Relaxed structures: Fm-3m BaF2(110) on Imma MgB7(001)

5 cells of BaF2(110) on 2 of MgB7(001), with [001] along [100]; the film is strained by −3.3% and −4.3% in the plane and +3.6% along its normal. The learned potential PET-MAD placed the film on the substrate, for up to three pairs of terminations. DFT then relaxed up to 6 Å on each side of the interface, with the rest of the substrate held and the rest of the film rigid, and the same atoms of each slab alone.

The interface (224 B, 45 Ba, 90 F and 32 Mg atoms), relaxed in r2SCAN+rVV10:
391
Lattice="5.9545 0 0 0 20.832 0 0 0 50.4" pbc="T T F"
Mg 4.224 2.604 7.166
Mg 4.224 13.02 7.166
B 2.976 0.795 7.77
B 2.973 4.412 7.767
B 2.976 11.211 7.77
B 2.973 14.828 7.767
B 2.128 5.84 7.936
B 3.811 5.856 7.935
B 2.132 9.782 7.934
B 3.813 9.765 7.935
B 2.128 16.256 7.936
B 3.811 16.272 7.935
B 2.132 20.198 7.934
B 3.813 20.181 7.935
Mg 0.066 7.788 8.026
Mg 0.066 18.203 8.026
B 0.018 1.772 8.398
B 0.018 3.437 8.398
B 0.018 12.188 8.398
B 0.018 13.853 8.398
B 4.506 0.82 8.7
B 1.458 0.854 8.68
B 1.456 4.353 8.684
B 4.503 4.387 8.703
B 4.506 11.236 8.7
B 1.458 11.27 8.68
B 1.456 14.769 8.684
B 4.503 14.803 8.703
B 2.967 6.96 9.008
B 2.97 8.664 9.008
B 2.967 17.376 9.008
B 2.97 19.079 9.008
B 2.972 1.749 9.294
B 2.972 3.457 9.294
B 2.972 12.165 9.294
B 2.972 13.873 9.294
B 1.463 6.008 9.52
B 4.486 6.025 9.52
B 1.463 9.613 9.516
B 4.486 9.598 9.52
B 1.463 16.424 9.52
B 4.486 16.441 9.52
B 1.463 20.029 9.516
B 4.486 20.014 9.52
B 5.952 6.729 10.092
B 5.952 8.891 10.086
B 5.952 17.145 10.092
B 5.952 19.307 10.086
B 2.047 0.68 10.423
B 3.905 0.677 10.428
B 2.049 4.525 10.425
B 3.904 4.53 10.43
B 2.047 11.096 10.423
B 3.905 11.093 10.428
B 2.049 14.941 10.425
B 3.904 14.946 10.43
Mg 0.053 2.602 10.544
Mg 0.053 13.018 10.544
B 2.976 6.04 10.569
B 2.977 9.583 10.569
B 2.976 16.456 10.569
B 2.977 19.998 10.569
Mg 1.499 7.813 11.172
Mg 4.457 7.813 11.179
Mg 1.499 18.229 11.172
Mg 4.457 18.229 11.179
B 0.001 6.072 11.761
B 0 9.551 11.758
B 0.001 16.488 11.761
B 0 19.967 11.758
B 0.939 0.661 11.86
B 5.013 0.662 11.858
B 0.94 4.546 11.86
B 5.014 4.545 11.857
B 0.939 11.077 11.86
B 5.013 11.078 11.858
B 0.94 14.962 11.86
B 5.014 14.961 11.857
Mg 2.977 2.604 12.084
Mg 2.977 13.02 12.084
B 2.977 6.684 12.247
B 2.977 8.94 12.247
B 2.977 17.1 12.247
B 2.977 19.356 12.247
B 1.471 6.022 12.82
B 4.483 6.022 12.82
B 1.471 9.601 12.82
B 4.483 9.601 12.82
B 1.471 16.438 12.82
B 4.484 16.438 12.82
B 1.471 20.017 12.82
B 4.484 20.017 12.82
B 0 1.733 12.983
B 0 3.475 12.983
B 0 12.149 12.983
B 0 13.891 12.983
B 0 6.941 13.379
B 0 8.683 13.379
B 0 17.357 13.379
B 0 19.099 13.379
B 1.471 0.815 13.543
B 4.483 0.815 13.543
B 1.471 4.394 13.543
B 4.484 4.394 13.543
B 1.471 11.23 13.543
B 4.483 11.23 13.543
B 1.471 14.809 13.543
B 4.484 14.809 13.543
B 2.977 1.476 14.115
B 2.977 3.732 14.115
B 2.977 11.892 14.115
B 2.977 14.148 14.115
Mg 2.977 7.812 14.278
Mg 2.977 18.228 14.278
B 0.927 5.874 14.503
B 5.027 5.874 14.503
B 0.927 9.75 14.503
B 5.027 9.75 14.503
B 0.927 16.29 14.503
B 5.027 16.29 14.503
B 0.927 20.166 14.503
B 5.027 20.166 14.503
B 0 0.861 14.608
B 0 4.347 14.608
B 0 11.277 14.608
B 0 14.763 14.608
Mg 1.489 2.604 15.204
Mg 4.466 2.604 15.204
Mg 1.489 13.02 15.204
Mg 4.466 13.02 15.204
B 2.977 0.861 15.8
B 2.977 4.347 15.8
B 2.977 11.277 15.8
B 2.977 14.763 15.8
B 2.05 5.874 15.905
B 3.904 5.874 15.905
B 2.05 9.75 15.905
B 3.904 9.75 15.905
B 2.05 16.29 15.905
B 3.904 16.29 15.905
B 2.05 20.166 15.905
B 3.904 20.166 15.905
Mg 0 7.812 16.131
Mg 0 18.228 16.131
B 0 1.476 16.294
B 0 3.732 16.294
B 0 11.892 16.294
B 0 14.148 16.294
B 1.506 0.815 16.866
B 4.448 0.815 16.866
B 1.506 4.394 16.866
B 4.448 4.394 16.866
B 1.506 11.23 16.866
B 4.448 11.23 16.866
B 1.506 14.809 16.866
B 4.448 14.809 16.866
B 2.977 6.941 17.029
B 2.977 8.683 17.029
B 2.977 17.357 17.029
B 2.977 19.099 17.029
B 2.977 1.733 17.425
B 2.977 3.475 17.425
B 2.977 12.149 17.425
B 2.977 13.891 17.425
B 1.506 6.022 17.589
B 4.448 6.022 17.589
B 1.506 9.601 17.589
B 4.448 9.601 17.589
B 1.506 16.438 17.589
B 4.448 16.438 17.589
B 1.506 20.017 17.589
B 4.448 20.017 17.589
B 0 6.684 18.161
B 0 8.94 18.161
B 0 17.1 18.161
B 0 19.356 18.161
Mg 0.058 2.597 18.341
Mg 0.164 13.001 18.354
B 3.908 0.656 18.545
B 2.047 4.548 18.549
B 3.908 4.552 18.542
B 2.048 11.065 18.547
B 3.912 11.059 18.547
B 2.045 14.975 18.548
B 3.902 14.98 18.54
B 2.048 0.659 18.552
B 2.973 6.076 18.654
B 2.977 9.54 18.658
B 2.97 16.501 18.651
B 2.972 19.964 18.652
Mg 1.473 7.818 19.294
Mg 4.488 7.817 19.314
Mg 1.476 18.238 19.261
Mg 4.479 18.237 19.278
B 5.952 16.462 19.837
B 0.003 20.003 19.821
Mg 3.061 2.621 19.878
B 5.948 6.029 19.881
B 0 9.588 19.854
Mg 3.196 12.995 19.907
B 5.021 14.96 19.95
B 0.93 0.693 19.991
B 5.027 0.68 19.973
B 0.929 4.517 19.987
B 5.021 4.524 19.976
B 0.936 11.102 19.962
B 5.031 11.095 19.981
B 0.921 14.951 19.956
B 2.968 6.676 20.337
B 2.969 17.14 20.346
B 2.971 19.341 20.343
B 2.982 8.931 20.376
B 1.482 5.992 20.923
B 4.439 5.998 20.923
B 1.521 9.634 20.918
B 1.515 16.425 20.903
B 4.422 16.438 20.889
B 1.492 20.041 20.909
B 4.449 20.024 20.891
B 4.444 9.638 20.951
B 0.009 12.194 21.028
B 5.942 13.865 21.01
B 5.945 1.748 21.104
B 5.943 3.44 21.1
B 5.945 17.369 21.392
B 5.949 19.11 21.381
B 5.932 6.949 21.472
B 5.944 8.714 21.454
B 1.504 0.84 21.728
B 4.431 0.829 21.687
B 1.511 4.338 21.741
B 4.42 4.339 21.709
B 1.534 11.33 21.672
B 4.449 11.337 21.714
B 1.507 14.747 21.679
B 4.412 14.755 21.682
B 2.998 1.747 21.984
B 2.986 3.414 22.027
B 2.98 12.212 22.02
B 2.963 13.865 22.005
B 0.784 9.926 22.414
B 5.143 16.212 22.404
B 5.939 4.481 22.495
Mg 2.696 7.53 22.497
B 5.144 9.901 22.524
B 5.929 14.778 22.519
B 0.8 16.21 22.482
Mg 2.464 18.271 22.507
B 5.113 20.175 22.464
B 5.926 0.816 22.604
B 5.018 5.849 22.582
B 0.86 5.865 22.597
B 0.04 11.392 22.638
B 0.833 20.163 22.552
Mg 1.296 13.213 23.711
Mg 1.75 2.419 23.767
F 5.911 1.546 23.969
F 2.746 8.523 24.149
F 2.872 17.946 24.413
Ba 4.184 11.637 24.966
F 2.757 1.417 25.174
Ba 4.462 3.537 25.203
F 1.279 3.631 25.181
Ba 4.908 7.617 25.154
F 2.522 13.701 25.187
Ba 4.25 15.74 25.235
Ba 4.209 20.03 25.233
F 5.85 13.633 25.332
F 5.408 17.923 25.725
F 5.639 9.838 25.833
F 4.163 5.569 26.433
Ba 1.631 5.45 27.405
F 3.057 7.766 27.398
F 2.995 11.744 27.392
F 2.854 15.965 27.435
F 5.739 20.247 27.379
Ba 1.444 1.375 27.545
F 3.082 3.264 27.506
F 5.859 3.369 27.514
F 0.112 7.497 27.532
F 5.721 15.813 27.501
Ba 1.254 17.975 27.457
F 2.85 20.016 27.469
Ba 1.438 9.702 27.61
Ba 1.35 13.79 27.564
F 5.852 11.787 27.689
F 2.839 1.325 29.742
Ba 4.441 3.43 29.744
F 0.08 5.459 29.696
F 2.863 5.474 29.706
Ba 4.44 7.536 29.664
Ba 4.337 15.91 29.747
F 2.781 18.004 29.719
F 5.902 18.003 29.709
Ba 4.356 20.072 29.739
F 5.944 1.29 29.752
F 2.879 9.631 29.81
F 5.944 9.64 29.775
Ba 4.377 11.732 29.76
F 2.82 13.825 29.753
F 5.893 13.862 29.818
Ba 1.406 1.317 32.008
F 2.951 3.401 32.008
F 5.815 3.4 32.007
Ba 1.406 5.484 32.008
F 2.951 7.568 32.008
F 5.815 7.566 32.007
Ba 1.406 9.65 32.008
F 2.951 11.734 32.008
F 5.815 11.733 32.007
Ba 1.406 13.817 32.008
F 2.951 15.901 32.008
F 5.815 15.899 32.007
Ba 1.406 17.983 32.008
F 2.951 20.067 32.008
F 5.815 20.066 32.007
F 2.838 1.317 34.262
F 5.928 1.318 34.262
Ba 4.383 3.401 34.262
F 2.838 5.483 34.262
F 5.928 5.485 34.262
Ba 4.383 7.567 34.262
F 2.838 9.649 34.262
F 5.928 9.651 34.262
Ba 4.383 11.733 34.262
F 2.838 13.816 34.262
F 5.928 13.817 34.262
Ba 4.383 15.9 34.262
F 2.838 17.982 34.262
F 5.928 17.984 34.262
Ba 4.383 20.066 34.262
Ba 1.406 1.317 36.516
F 2.951 3.401 36.517
F 5.815 3.4 36.516
Ba 1.406 5.484 36.516
F 2.951 7.568 36.517
F 5.815 7.566 36.516
Ba 1.406 9.65 36.516
F 2.951 11.734 36.517
F 5.815 11.733 36.516
Ba 1.406 13.817 36.516
F 2.951 15.901 36.517
F 5.815 15.899 36.516
Ba 1.406 17.983 36.516
F 2.951 20.067 36.517
F 5.815 20.066 36.516
F 2.831 1.315 38.789
F 5.939 1.315 38.79
Ba 4.384 3.398 38.763
F 2.831 5.481 38.789
F 5.939 5.482 38.79
Ba 4.384 7.565 38.763
F 2.831 9.648 38.789
F 5.939 9.648 38.79
Ba 4.384 11.731 38.763
F 2.831 13.814 38.789
F 5.939 13.815 38.79
Ba 4.384 15.898 38.763
F 2.831 17.981 38.789
F 5.939 17.981 38.79
Ba 4.384 20.064 38.763
F 2.968 3.396 41.03
F 5.801 3.396 41.028
F 2.968 7.563 41.03
F 5.801 7.563 41.028
F 2.968 11.729 41.03
F 5.801 11.729 41.028
F 2.968 15.895 41.03
F 5.801 15.896 41.028
F 2.968 20.062 41.03
F 5.801 20.062 41.028
Ba 1.407 1.313 41.091
Ba 1.407 5.479 41.091
Ba 1.407 9.646 41.091
Ba 1.407 13.812 41.091
Ba 1.407 17.978 41.091
Ba 4.384 3.392 43.183
Ba 4.384 7.559 43.183
Ba 4.384 11.725 43.183
Ba 4.384 15.892 43.183
Ba 4.384 20.058 43.183
F 2.92 1.308 43.263
F 5.85 1.309 43.263
F 2.92 5.475 43.263
F 5.85 5.475 43.263
F 2.92 9.641 43.263
F 5.85 9.642 43.263
F 2.92 13.808 43.263
F 5.85 13.808 43.263
F 2.92 17.974 43.263
F 5.85 17.974 43.263

The strained slab of Fm-3m BaF2(110) alone (45 Ba and 90 F atoms), relaxed in r2SCAN+rVV10:
135
Lattice="5.9545 0 0 0 20.832 0 0 0 32" pbc="T T F"
F 2.888 1.289 6.998
F 5.815 1.29 6.999
F 2.887 5.457 7
F 5.817 5.455 6.998
F 2.889 9.623 7
F 5.817 9.622 6.999
F 2.89 13.789 7.002
F 5.819 13.789 7
F 2.888 17.954 6.999
F 5.818 17.957 6.997
Ba 4.351 3.374 7.079
Ba 4.352 7.539 7.079
Ba 4.354 11.707 7.08
Ba 4.353 15.873 7.08
Ba 4.351 20.039 7.078
Ba 1.372 1.294 9.17
F 2.934 3.376 9.233
F 5.768 3.378 9.234
Ba 1.374 5.46 9.171
F 2.936 7.543 9.233
F 5.769 7.543 9.234
Ba 1.375 9.627 9.171
F 2.937 11.709 9.234
F 5.77 11.71 9.235
Ba 1.375 13.793 9.174
F 2.936 15.878 9.234
F 5.77 15.878 9.235
Ba 1.374 17.96 9.169
F 2.935 20.044 9.232
F 5.768 20.043 9.234
F 2.797 1.296 11.476
F 5.905 1.297 11.475
Ba 4.35 3.379 11.5
F 2.797 5.463 11.475
F 5.905 5.462 11.475
Ba 4.351 7.545 11.5
F 2.797 9.628 11.476
F 5.905 9.629 11.475
Ba 4.351 11.711 11.5
F 2.797 13.795 11.475
F 5.905 13.796 11.476
Ba 4.351 15.88 11.5
F 2.797 17.962 11.475
F 5.906 17.962 11.475
Ba 4.351 20.045 11.5
Ba 1.373 1.298 13.747
F 2.918 3.382 13.748
F 5.783 3.381 13.747
Ba 1.373 5.465 13.747
F 2.918 7.549 13.748
F 5.783 7.547 13.747
Ba 1.373 9.631 13.747
F 2.918 11.715 13.748
F 5.783 11.714 13.747
Ba 1.373 13.798 13.747
F 2.918 15.882 13.748
F 5.783 15.88 13.747
Ba 1.373 17.964 13.747
F 2.918 20.048 13.748
F 5.783 20.047 13.747
F 2.805 1.298 16.001
F 5.895 1.299 16.002
Ba 4.351 3.382 16.002
F 2.805 5.464 16.001
F 5.895 5.466 16.002
Ba 4.351 7.548 16.002
F 2.805 9.63 16.001
F 5.895 9.632 16.002
Ba 4.351 11.714 16.002
F 2.805 13.797 16.001
F 5.895 13.798 16.002
Ba 4.351 15.881 16.002
F 2.805 17.963 16.001
F 5.895 17.965 16.002
Ba 4.351 20.047 16.002
Ba 1.373 1.298 18.256
F 2.918 3.382 18.256
F 5.783 3.381 18.256
Ba 1.373 5.465 18.256
F 2.918 7.549 18.256
F 5.783 7.547 18.256
Ba 1.373 9.631 18.256
F 2.918 11.715 18.256
F 5.783 11.714 18.256
Ba 1.373 13.798 18.256
F 2.918 15.882 18.256
F 5.783 15.88 18.256
Ba 1.373 17.964 18.256
F 2.918 20.048 18.256
F 5.783 20.047 18.256
F 2.798 1.296 20.529
F 5.906 1.296 20.529
Ba 4.351 3.379 20.503
F 2.798 5.462 20.529
F 5.906 5.463 20.529
Ba 4.351 7.546 20.503
F 2.798 9.629 20.529
F 5.906 9.629 20.529
Ba 4.351 11.712 20.503
F 2.798 13.795 20.529
F 5.906 13.796 20.529
Ba 4.351 15.879 20.503
F 2.798 17.962 20.529
F 5.906 17.962 20.529
Ba 4.351 20.045 20.503
Ba 1.374 1.294 22.83
F 2.935 3.377 22.769
F 5.768 3.377 22.768
Ba 1.374 5.46 22.83
F 2.935 7.544 22.769
F 5.768 7.544 22.768
Ba 1.374 9.627 22.83
F 2.935 11.71 22.769
F 5.768 11.71 22.768
Ba 1.374 13.793 22.83
F 2.935 15.876 22.769
F 5.768 15.877 22.768
Ba 1.374 17.959 22.83
F 2.935 20.043 22.769
F 5.768 20.043 22.768
Ba 4.351 3.373 24.922
Ba 4.351 7.54 24.922
Ba 4.351 11.706 24.922
Ba 4.351 15.873 24.922
Ba 4.351 20.039 24.922
F 2.887 1.289 25.003
F 5.817 1.29 25.003
F 2.887 5.456 25.003
F 5.817 5.456 25.003
F 2.887 9.622 25.003
F 5.817 9.623 25.003
F 2.887 13.789 25.003
F 5.817 13.789 25.003
F 2.887 17.955 25.003
F 5.817 17.955 25.003
